Relaxed structures from a DFT study of CH2CHCCH adsorbed on Si-terminated hexagonal MoSi2(10-11)

They can include metastable forms and reference structures, such as a clean host or a free molecule. Learned potentials proposed many of the starting structures, and made any amorphous part.

A slab (C4H4Mo18Si42), relaxed in rev-vdW-DF2 with the first 27 atoms held:
68
Lattice="10.3614 0 0 -1.1248 10.3002 0 0 0 22.5" pbc="T T F"
Si 4.466 0.665 6
Si 9.451 2.389 6.018
Si 7.545 4.098 6
Si 2.169 5.822 6.018
Si 0.262 7.532 6
Si 5.248 9.255 6.018
Si 1.502 1.751 6.596
Si 4.58 5.184 6.596
Si 7.659 8.617 6.596
Si 7.383 1.099 7.139
Mo 5.476 2.832 7.148
Si 0.1 4.532 7.139
Mo 8.555 6.265 7.148
Si 3.179 7.965 7.139
Mo 1.273 9.699 7.148
Mo 9.818 0.487 7.717
Mo 2.536 3.92 7.717
Mo 5.614 7.354 7.717
Si 3.408 1.566 8.296
Mo 8.417 3.292 8.287
Si 6.487 4.999 8.296
Mo 1.134 6.726 8.287
Si -0.796 8.433 8.296
Mo 4.213 10.159 8.287
Si 0.491 2.657 8.839
Si 3.57 6.09 8.839
Si 6.649 9.524 8.839
Si 1.39 0.376 9.378
Si 6.363 2.072 9.4
Si 4.473 3.805 9.39
Si 9.439 5.547 9.41
Si 7.538 7.231 9.384
Si 2.157 8.975 9.414
Si 8.761 1.462 10.055
Si 1.46 4.911 10.064
Si 4.551 8.334 10.067
Mo 2.37 2.58 10.522
Si 7.34 4.226 10.507
Mo 8.501 9.419 10.485
Si 4.276 0.82 10.594
Mo 5.416 5.956 10.585
Si 0.051 7.685 10.578
Mo 9.754 3.616 11.101
Mo 2.448 7.055 11.146
Mo 6.714 0.158 11.178
Mo 5.306 3.002 11.612
Mo 8.353 6.462 11.616
Mo 1.041 9.907 11.61
Si 6.501 8.133 11.818
Si 0.232 1.248 11.859
Si 3.348 4.701 11.902
Si 7.687 2.425 12.222
Si 0.39 5.803 12.239
Si 3.431 9.252 12.251
Si 4.42 7.045 12.739
Si 6.574 5 12.805
Si 9.366 8.566 12.828
Si 2.827 1.624 12.905
Si 1.23 3.414 12.851
Si 7.619 10.299 12.857
C 4.296 3.987 13.433
C 4.27 2.583 13.634
C 5.207 4.91 14.214
H 4.847 2.153 14.463
C 4.627 6.29 14.479
H 3.65 6.254 14.995
H 5.607 4.414 15.117
H 5.317 6.912 15.072

A slab (C4H4Mo18Si42), relaxed in rev-vdW-DF2 with the first 27 atoms held:
68
Lattice="10.3614 0 0 -1.1248 10.3002 0 0 0 22.5" pbc="T T F"
Si 4.466 0.665 6
Si 9.451 2.389 6.018
Si 7.545 4.098 6
Si 2.169 5.822 6.018
Si 0.262 7.532 6
Si 5.248 9.255 6.018
Si 1.502 1.751 6.596
Si 4.58 5.184 6.596
Si 7.659 8.617 6.596
Si 7.383 1.099 7.139
Mo 5.476 2.832 7.148
Si 0.1 4.532 7.139
Mo 8.555 6.265 7.148
Si 3.179 7.965 7.139
Mo 1.273 9.699 7.148
Mo 9.818 0.487 7.717
Mo 2.536 3.92 7.717
Mo 5.614 7.354 7.717
Si 3.408 1.566 8.296
Mo 8.417 3.292 8.287
Si 6.487 4.999 8.296
Mo 1.134 6.726 8.287
Si -0.796 8.433 8.296
Mo 4.213 10.159 8.287
Si 0.491 2.657 8.839
Si 3.57 6.09 8.839
Si 6.649 9.524 8.839
Si 1.374 0.383 9.378
Si 6.374 2.114 9.425
Si 4.469 3.795 9.387
Si 9.435 5.506 9.416
Si 7.554 7.232 9.395
Si 2.148 8.996 9.396
Si 4.505 8.339 10.034
Si 8.776 1.463 10.09
Si 1.476 4.9 10.061
Mo 2.355 2.564 10.481
Mo 5.432 6.009 10.513
Si 0.065 7.667 10.486
Si 4.269 0.834 10.573
Si 7.36 4.274 10.63
Mo 8.512 9.394 10.555
Mo 6.668 0.189 11.14
Mo 2.458 7.065 11.101
Mo 9.791 3.589 11.197
Mo 5.264 3.045 11.633
Mo 1.092 9.909 11.575
Mo 8.381 6.527 11.673
Si 6.341 8.123 11.72
Si 0.281 1.194 11.92
Si 3.299 4.668 11.865
Si 0.391 5.842 12.219
Si 3.471 9.257 12.228
Si 7.674 2.357 12.268
Si 3.209 1.705 12.825
Si -0.529 8.435 12.805
Si 7.478 10.284 12.795
Si 1.45 3.402 12.862
Si 5.934 5.095 12.906
Si 4.261 6.813 12.86
C 7.129 7.591 13.349
C 7.258 6.212 13.667
C 7.577 8.82 14.133
C 9.044 8.715 14.532
H 7.795 5.9 14.57
H 6.883 8.998 14.977
H -0.921 9.618 15.019
H 9.246 7.842 15.177
